Relaxed structures from a DFT study of HfBr4 adsorbed on hydroxylated α-Al2O3(0001), with 15.3 bridging OH per nm²

They can include metastable forms and reference structures, such as a clean host or a free molecule. Learned potentials proposed many of the starting structures, and made any amorphous part.

The free adsorbate (4 Br and 1 Hf atoms), relaxed in r2SCAN+rVV10:
5
pbc="F F F"
Hf 0 0 0.001
Br -1.62 -1.117 -1.453
Br 2.18 0.062 -1.107
Br -0.749 2.284 0.453
Br 0.189 -1.229 2.107

A slab (49 Al, 4 Br, 21 H, 1 Hf and 84 O atoms), relaxed in r2SCAN+rVV10 with the first 35 atoms held:
159
Lattice="12.5758 0 0 -6.2879 10.891 0 0 0 28" pbc="T T F"
Al 0.001 0 5
Al 8.085 1.556 5
Al 3.594 3.112 5
Al -0.897 4.668 5
Al 7.187 6.224 5
Al 2.696 7.78 5
Al -1.796 9.335 5
O 11.002 0.59 5.137
O 1.299 1.069 5.137
O 3.871 1.453 5.137
O 6.511 2.146 5.137
O 9.383 2.625 5.137
O -0.621 3.009 5.137
O 2.019 3.702 5.137
O 4.892 4.181 5.137
O 7.464 4.565 5.137
O -2.472 5.258 5.137
O 0.401 5.737 5.137
O 2.972 6.121 5.137
O 5.612 6.814 5.137
O -4.091 7.293 5.137
O -1.519 7.677 5.137
O 1.121 8.369 5.137
O 3.994 8.848 5.137
O 6.565 9.233 5.137
O -3.37 9.925 5.137
O -0.498 10.404 5.137
O 2.074 10.789 5.137
Al 5.391 1.038 6.002
Al 0.899 2.594 6.002
Al 8.984 4.149 6.002
Al 4.492 5.705 6.002
Al 0.001 7.261 6.002
Al -4.49 8.817 6.002
Al 3.594 10.373 6.002
Al 2.697 0.52 6.279
Al 10.777 2.078 6.283
Al 6.29 3.63 6.282
Al 1.795 5.187 6.282
Al -2.693 6.74 6.283
Al 5.389 8.297 6.276
Al 0.899 9.854 6.28
O 4.277 0.064 7.279
O 6.79 0.56 7.278
O 9.597 0.932 7.281
O -0.211 1.621 7.287
O 2.298 2.111 7.283
O 5.11 2.49 7.273
O 7.869 3.179 7.282
O 10.382 3.672 7.278
O 0.614 4.045 7.279
O 3.378 4.731 7.277
O 5.89 5.227 7.279
O 8.698 5.601 7.279
O -1.115 6.29 7.282
O 1.396 6.784 7.277
O 4.208 7.156 7.278
O 6.968 7.848 7.282
O -3.095 8.34 7.279
O -0.281 8.713 7.279
O 2.476 9.401 7.277
O 4.993 9.89 7.276
O -4.781 10.268 7.277
Al 3.602 3.114 8.147
Al 7.191 6.218 8.149
Al 2.69 7.777 8.145
Al -1.788 9.333 8.148
Al 6.28 10.886 8.134
Al 8.085 1.559 8.163
Al -0.901 4.669 8.161
Al 5.412 1.036 8.607
Al 0.894 2.603 8.614
Al 8.978 4.148 8.623
Al 4.485 5.698 8.612
Al -0.005 7.263 8.624
Al -4.49 8.811 8.599
Al 3.574 10.384 8.612
O 3.889 1.687 9.444
O 2.959 6.335 9.447
O 3.805 8.746 9.444
O -3.207 9.832 9.449
O 8.348 0.117 9.466
O 11.195 0.478 9.457
O 1.138 0.945 9.483
O 6.698 2.033 9.471
O 9.198 2.514 9.465
O -0.623 3.238 9.46
O 2.205 3.582 9.466
O 4.706 4.073 9.469
O 7.454 4.785 9.474
O -2.297 5.15 9.472
O 0.215 5.633 9.47
O 5.808 6.709 9.456
O 8.277 7.184 9.468
O -1.533 7.904 9.457
O 1.306 8.261 9.482
O 6.575 9.461 9.485
O -0.687 10.297 9.472
Al 2.757 0.542 10.31
Al 5.372 8.291 10.308
Al 10.777 2.097 10.404
Al 6.289 3.614 10.417
Al 1.793 5.177 10.403
Al -2.704 6.734 10.421
Al 0.897 9.853 10.427
Al -0.005 0.06 10.692
Al 8.081 1.565 10.742
Al 3.565 3.126 10.726
Al -0.921 4.701 10.742
Al 7.154 6.217 10.723
Al 2.68 7.765 10.717
Al -1.825 9.341 10.713
O 4.255 7.366 11.492
O -3.018 8.251 11.499
H 7.711 8.281 11.461
O 6.936 0.444 11.613
O 9.635 1.1 11.552
O -0.43 1.554 11.588
O 2.424 1.949 11.567
O 5.095 2.646 11.578
O 7.649 3.085 11.627
O -2.064 3.575 11.591
O 0.62 4.206 11.571
O 3.165 4.634 11.626
O 6 5.133 11.589
O 8.67 5.807 11.605
O -1.338 6.218 11.62
O 1.571 6.651 11.623
O 6.825 7.875 11.634
O -0.304 8.887 11.592
O 2.323 9.312 11.565
O 5.173 9.775 11.627
O -2.282 10.854 11.595
H 4.734 0.602 11.684
H 0.301 2.186 11.683
H 8.389 3.711 11.701
H 3.944 5.214 11.653
H -0.615 6.859 11.695
H 4.244 10.075 11.714
O -4.976 10.355 11.857
H 4.449 7.214 12.432
H 1.618 0.105 12.517
H 7.192 0.29 12.525
H 9.813 1.157 12.496
H 2.73 1.74 12.456
H 5.264 2.875 12.492
H -1.798 3.323 12.479
H 0.781 4.415 12.492
H 6.22 4.999 12.516
H 8.802 6.085 12.519
H 1.922 6.379 12.476
H -3.007 8.164 12.468
H -0.242 9.104 12.523
H 2.391 9.402 12.523
Hf 6.313 9.215 13.419
Br 5.331 6.969 14.415
Br -4.033 8.146 14.416
Br 3.947 10.101 14.369
Br 0.857 0.42 14.717
